Relaxed structures from a DFT study of the etch step (*Ge)3GeF + H2O(g) → (*Ge)2GeF(OH) + *GeH (H2O breaking the Ge-Ge back bond) on Ge(111), with one H on each top Ge atom

They can include metastable forms, forms that only their symmetry keeps from distorting, and reference structures, such as a clean host or a free molecule. Many lattices were held, and may come from another functional. Learned potentials proposed many of the starting structures, and made any amorphous part.

A slab (1 F, 54 Ge, 19 H and 1 O atoms), relaxed in r2SCAN+rVV10 with the first 27 atoms held:
75
Lattice="11.9997 0 0 -5.9999 10.3921 0 0 0 27.5" pbc="T T F"
H 0 0 6
H 4 0 6
H 8 0 6
H -2 3.464 6
H 2 3.464 6
H 6 3.464 6
H -4 6.928 6
H 0 6.928 6
H 4 6.928 6
Ge 0 0 7.541
Ge 4 0 7.541
Ge 8 0 7.541
Ge -2 3.464 7.541
Ge 2 3.464 7.541
Ge 6 3.464 7.541
Ge -4 6.928 7.541
Ge 0 6.928 7.541
Ge 4 6.928 7.541
Ge 0 2.309 8.358
Ge 4 2.309 8.358
Ge 8 2.309 8.358
Ge -2 5.773 8.358
Ge 2 5.773 8.358
Ge 6 5.773 8.358
Ge -4 9.237 8.358
Ge 0 9.237 8.358
Ge 4 9.237 8.358
Ge 0.011 2.314 10.794
Ge 4.008 2.317 10.797
Ge 8.006 2.313 10.794
Ge -1.991 5.779 10.792
Ge 2.012 5.778 10.798
Ge 6.005 5.778 10.799
Ge -3.986 9.248 10.792
Ge 0.002 9.246 10.792
Ge 4.009 9.245 10.794
Ge 2.011 1.162 11.616
Ge 6.008 1.159 11.615
Ge 10.01 1.161 11.611
Ge 0.011 4.624 11.607
Ge 4.01 4.623 11.638
Ge 8.01 4.624 11.607
Ge -1.99 8.087 11.615
Ge 2.006 8.092 11.606
Ge 6.015 8.092 11.606
Ge 0.014 4.628 14.046
Ge 8.012 4.623 14.045
Ge 2.016 1.17 14.058
Ge 6.014 1.166 14.058
Ge 10.017 1.164 14.053
Ge 4.01 4.589 14.094
Ge -1.986 8.097 14.059
Ge 1.982 8.111 14.053
Ge 6.045 8.11 14.052
Ge 4.015 6.947 14.727
Ge -1.984 3.475 14.832
Ge -3.977 6.926 14.843
Ge 0.007 6.931 14.847
Ge 0.019 0.018 14.853
Ge 4.015 0.013 14.85
Ge 8.017 0.02 14.851
Ge 1.993 3.467 14.87
Ge 6.031 3.465 14.864
H 0.019 0.007 16.401
H 4.016 0.006 16.399
H 8.015 0.01 16.399
H 6.065 3.446 16.406
H -1.985 3.473 16.382
H 1.962 3.451 16.411
H -3.981 6.925 16.392
H 0.012 6.928 16.396
F 4.015 7.017 16.525
H 3.939 5.477 17.494
O 3.9 4.559 17.806
H 4.415 4.555 18.617

A slab (1 F, 54 Ge, 19 H and 1 O atoms), relaxed in r2SCAN+rVV10 with the first 27 atoms held:
75
Lattice="11.9997 0 0 -5.9999 10.3921 0 0 0 27.5" pbc="T T F"
H 0 0 6
H 4 0 6
H 8 0 6
H -2 3.464 6
H 2 3.464 6
H 6 3.464 6
H -4 6.928 6
H 0 6.928 6
H 4 6.928 6
Ge 0 0 7.541
Ge 4 0 7.541
Ge 8 0 7.541
Ge -2 3.464 7.541
Ge 2 3.464 7.541
Ge 6 3.464 7.541
Ge -4 6.928 7.541
Ge 0 6.928 7.541
Ge 4 6.928 7.541
Ge 0 2.309 8.358
Ge 4 2.309 8.358
Ge 8 2.309 8.358
Ge -2 5.773 8.358
Ge 2 5.773 8.358
Ge 6 5.773 8.358
Ge -4 9.237 8.358
Ge 0 9.237 8.358
Ge 4 9.237 8.358
Ge -0.003 2.323 10.796
Ge 4.001 2.313 10.794
Ge 8 2.318 10.794
Ge -1.992 5.778 10.797
Ge 1.998 5.776 10.802
Ge 6.003 5.778 10.797
Ge 0.003 9.246 10.793
Ge 3.999 9.246 10.797
Ge -3.992 9.251 10.785
Ge 1.998 1.164 11.605
Ge 6.004 1.163 11.615
Ge 10 1.164 11.613
Ge 0.003 4.626 11.643
Ge 4.003 4.623 11.619
Ge 8.006 4.627 11.613
Ge -1.997 8.09 11.601
Ge 2.002 8.088 11.619
Ge 6.01 8.095 11.595
Ge 2.002 1.169 14.043
Ge -1.989 8.095 14.037
Ge 6.042 8.116 14.036
Ge 6.002 1.167 14.058
Ge 10.001 1.172 14.056
Ge 0.011 4.635 14.093
Ge 3.998 4.597 14.069
Ge 8.007 4.632 14.055
Ge 1.974 8.11 14.069
Ge 4.022 6.949 14.72
Ge 0.005 0.021 14.839
Ge 3.999 0.008 14.829
Ge 6.015 3.473 14.849
Ge -3.98 6.94 14.836
Ge 8.005 0.023 14.857
Ge -1.996 3.478 14.856
Ge 2 3.457 14.871
Ge -0.009 6.945 14.869
H 0.017 0.006 16.388
H 8.004 0.022 16.405
H 2.025 3.399 16.411
H 6.02 3.463 16.398
H 9.987 3.462 16.405
H -3.981 6.95 16.385
H -0.041 6.986 16.409
H -2.003 10.391 16.379
F 4.102 6.992 16.519
H 2.754 6.224 17.436
O 1.935 5.767 17.684
H 2.02 5.597 18.626

A slab (1 F, 54 Ge, 19 H and 1 O atoms), relaxed in r2SCAN+rVV10 with the first 27 atoms held:
75
Lattice="11.9997 0 0 -5.9999 10.3921 0 0 0 27.5" pbc="T T F"
H 0 0 6
H 4 0 6
H 8 0 6
H -2 3.464 6
H 2 3.464 6
H 6 3.464 6
H -4 6.928 6
H 0 6.928 6
H 4 6.928 6
Ge 0 0 7.541
Ge 4 0 7.541
Ge 8 0 7.541
Ge -2 3.464 7.541
Ge 2 3.464 7.541
Ge 6 3.464 7.541
Ge -4 6.928 7.541
Ge 0 6.928 7.541
Ge 4 6.928 7.541
Ge 0 2.309 8.358
Ge 4 2.309 8.358
Ge 8 2.309 8.358
Ge -2 5.773 8.358
Ge 2 5.773 8.358
Ge 6 5.773 8.358
Ge -4 9.237 8.358
Ge 0 9.237 8.358
Ge 4 9.237 8.358
Ge 0.001 2.309 10.797
Ge 4.002 2.302 10.793
Ge 8.001 2.304 10.794
Ge -1.994 5.764 10.796
Ge 1.997 5.765 10.801
Ge 6.002 5.766 10.796
Ge -3.995 9.234 10.787
Ge 0 9.233 10.794
Ge 3.999 9.233 10.796
Ge 2.002 1.148 11.605
Ge 6.004 1.149 11.614
Ge 10.003 1.15 11.613
Ge 0.002 4.612 11.64
Ge 4.002 4.611 11.617
Ge 8.003 4.612 11.614
Ge -1.998 8.074 11.604
Ge 2 8.076 11.617
Ge 6.006 8.08 11.599
Ge 2.005 1.149 14.043
Ge -1.994 8.072 14.041
Ge 6.041 8.095 14.042
Ge 6.003 1.143 14.057
Ge 10.002 1.145 14.055
Ge 0.006 4.61 14.088
Ge 4.002 4.575 14.068
Ge 8.004 4.607 14.057
Ge 1.972 8.083 14.067
Ge 4.02 6.925 14.723
Ge 0.009 0.002 14.842
Ge -3.983 6.915 14.841
Ge -2 10.378 14.83
Ge 2 3.441 14.868
Ge 6.014 3.448 14.857
Ge 10.002 3.451 14.855
Ge -0.012 6.919 14.867
Ge 2.006 10.387 14.853
H 2.025 3.401 16.409
H 6.017 3.442 16.405
H 9.988 3.44 16.404
H -3.985 6.927 16.39
H -0.037 6.959 16.407
H -5.981 10.384 16.391
H -2.001 10.375 16.381
H 2.005 10.39 16.401
F 4.091 6.964 16.522
H 2.739 6.23 17.466
O 1.928 5.778 17.751
H 2.014 5.697 18.705

A slab (1 F, 54 Ge, 19 H and 1 O atoms), relaxed in r2SCAN+rVV10 with the first 27 atoms held:
75
Lattice="11.9997 0 0 -5.9999 10.3921 0 0 0 27.5" pbc="T T F"
H 0 0 6
H 4 0 6
H 8 0 6
H -2 3.464 6
H 2 3.464 6
H 6 3.464 6
H -4 6.928 6
H 0 6.928 6
H 4 6.928 6
Ge 0 0 7.541
Ge 4 0 7.541
Ge 8 0 7.541
Ge -2 3.464 7.541
Ge 2 3.464 7.541
Ge 6 3.464 7.541
Ge -4 6.928 7.541
Ge 0 6.928 7.541
Ge 4 6.928 7.541
Ge 0 2.309 8.358
Ge 4 2.309 8.358
Ge 8 2.309 8.358
Ge -2 5.773 8.358
Ge 2 5.773 8.358
Ge 6 5.773 8.358
Ge -4 9.237 8.358
Ge 0 9.237 8.358
Ge 4 9.237 8.358
Ge 4 2.246 10.752
Ge -0.004 2.317 10.796
Ge 8.008 2.316 10.795
Ge -1.998 5.783 10.796
Ge 2.007 5.773 10.797
Ge 5.995 5.767 10.796
Ge -4.018 9.222 10.808
Ge 0.022 9.223 10.809
Ge 4.002 9.249 10.812
Ge 4.001 4.541 11.503
Ge 1.993 1.15 11.598
Ge 6.012 1.152 11.596
Ge 10.003 1.166 11.642
Ge 0.003 4.63 11.616
Ge 8.003 4.628 11.613
Ge -1.996 8.093 11.619
Ge 2.032 8.074 11.671
Ge 5.975 8.071 11.667
Ge 4.008 4.506 13.904
Ge 2.019 1.238 14.031
Ge 5.993 1.233 14.028
H 4.01 6.05 14.027
Ge 10.005 1.193 14.09
Ge -0.001 4.673 14.06
Ge 8.012 4.671 14.056
Ge -1.994 8.143 14.062
Ge 1.957 8.176 14.133
Ge 6.065 8.18 14.13
Ge 4.006 0.072 14.827
Ge 2.007 3.534 14.834
Ge 6.01 3.529 14.832
Ge 0.055 0.108 14.87
Ge 7.959 0.104 14.868
Ge -1.994 3.51 14.852
Ge -3.966 6.969 14.877
Ge -0.017 6.973 14.878
Ge 4.014 7.559 15.319
H 0.118 0.15 16.411
H 4.01 0.071 16.377
H 7.897 0.149 16.409
H -1.993 3.519 16.401
H 2.08 3.522 16.377
H 5.94 3.516 16.374
H -3.937 6.941 16.425
H -0.045 6.946 16.426
O 4.014 6.166 16.454
F 4.01 8.813 16.609
H 4.012 6.528 17.35

A slab (1 F, 54 Ge, 19 H and 1 O atoms), relaxed in r2SCAN+rVV10 with the first 27 atoms held:
75
Lattice="11.9997 0 0 -5.9999 10.3921 0 0 0 27.5" pbc="T T F"
H 0 0 6
H 4 0 6
H 8 0 6
H -2 3.464 6
H 2 3.464 6
H 6 3.464 6
H -4 6.928 6
H 0 6.928 6
H 4 6.928 6
Ge 0 0 7.541
Ge 4 0 7.541
Ge 8 0 7.541
Ge -2 3.464 7.541
Ge 2 3.464 7.541
Ge 6 3.464 7.541
Ge -4 6.928 7.541
Ge 0 6.928 7.541
Ge 4 6.928 7.541
Ge 0 2.309 8.358
Ge 4 2.309 8.358
Ge 8 2.309 8.358
Ge -2 5.773 8.358
Ge 2 5.773 8.358
Ge 6 5.773 8.358
Ge -4 9.237 8.358
Ge 0 9.237 8.358
Ge 4 9.237 8.358
Ge 4.002 2.25 10.75
Ge -0.007 2.316 10.795
Ge 8.009 2.314 10.796
Ge -2.001 5.784 10.795
Ge 1.999 5.779 10.796
Ge 6.002 5.776 10.796
Ge -4.02 9.219 10.811
Ge 0.023 9.223 10.811
Ge 4.003 9.248 10.815
Ge 4.002 4.554 11.48
Ge 1.995 1.151 11.589
Ge 6.011 1.152 11.594
Ge 10.003 1.164 11.648
Ge -0.001 4.628 11.612
Ge 8.004 4.625 11.615
Ge -1.997 8.093 11.62
Ge 2.034 8.076 11.682
Ge 5.972 8.072 11.687
Ge 4.016 4.496 13.873
Ge 2.019 1.216 14.019
Ge 5.992 1.22 14.023
Ge 10.006 1.184 14.098
Ge -0.008 4.674 14.055
Ge 8.015 4.669 14.059
H 4.009 6.025 14.096
Ge -1.999 8.137 14.062
Ge 1.956 8.17 14.15
Ge 6.05 8.165 14.158
Ge 4.008 0.065 14.829
Ge 2.004 3.518 14.797
Ge 6.012 3.514 14.817
Ge 0.058 0.101 14.877
Ge 7.954 0.103 14.875
Ge -1.994 3.502 14.853
Ge -3.968 6.965 14.884
Ge -0.023 6.97 14.88
Ge 3.998 7.617 15.402
H 2.099 3.533 16.346
H 4.008 0.072 16.378
H 0.153 0.177 16.413
H 7.871 0.165 16.412
H -1.989 3.519 16.402
H 5.919 3.519 16.36
H 3.643 5.545 16.421
H -3.923 6.929 16.43
H -0.055 6.932 16.427
F 4.033 8.992 16.532
O 4 6.396 16.701

A slab (1 F, 54 Ge, 19 H and 1 O atoms), relaxed in r2SCAN+rVV10 with the first 27 atoms held:
75
Lattice="11.9997 0 0 -5.9999 10.3921 0 0 0 27.5" pbc="T T F"
H 0 0 6
H 4 0 6
H 8 0 6
H -2 3.464 6
H 2 3.464 6
H 6 3.464 6
H -4 6.928 6
H 0 6.928 6
H 4 6.928 6
Ge 0 0 7.541
Ge 4 0 7.541
Ge 8 0 7.541
Ge -2 3.464 7.541
Ge 2 3.464 7.541
Ge 6 3.464 7.541
Ge -4 6.928 7.541
Ge 0 6.928 7.541
Ge 4 6.928 7.541
Ge 0 2.309 8.358
Ge 4 2.309 8.358
Ge 8 2.309 8.358
Ge -2 5.773 8.358
Ge 2 5.773 8.358
Ge 6 5.773 8.358
Ge -4 9.237 8.358
Ge 0 9.237 8.358
Ge 4 9.237 8.358
Ge 0.01 2.305 10.797
Ge 4.001 2.331 10.81
Ge 8.01 2.308 10.797
Ge -1.996 5.765 10.797
Ge 2.005 5.778 10.799
Ge 6.013 5.768 10.814
Ge -4.015 9.229 10.811
Ge 4.001 9.232 10.8
Ge -0.047 9.265 10.754
Ge 1.943 8.117 11.508
Ge 2.012 1.15 11.622
Ge 10.013 1.147 11.617
Ge 6.005 1.16 11.601
Ge 0.012 4.613 11.616
Ge 8.014 4.609 11.641
Ge -2 8.075 11.603
Ge 4.012 4.644 11.672
Ge 5.988 8.062 11.673
Ge 1.906 8.139 13.911
Ge 6.065 1.105 14.034
H 3.245 7.37 14.048
Ge -1.919 8.053 14.037
Ge 2.056 1.125 14.064
Ge 10.054 1.129 14.061
Ge 4.064 4.523 14.135
Ge 0.049 4.585 14.061
Ge 8.042 4.596 14.09
Ge 6.12 8.077 14.136
Ge 0.063 6.891 14.838
Ge -1.934 10.355 14.834
Ge 2.061 10.359 14.835
Ge -1.951 3.436 14.854
Ge 2.032 3.419 14.88
Ge 6.079 3.369 14.873
Ge -3.874 6.909 14.875
Ge -5.942 10.389 14.88
Ge 4.559 6.609 15.316
H 0.052 0.034 16.429
H 6.092 3.288 16.415
H -1.94 3.43 16.404
H 1.998 3.405 16.428
H -3.8 6.935 16.416
H 0.096 6.955 16.381
H 2.021 10.3 16.378
H -1.931 10.354 16.384
O 3.366 7.299 16.47
F 5.657 5.974 16.594
H 3.689 7.11 17.36
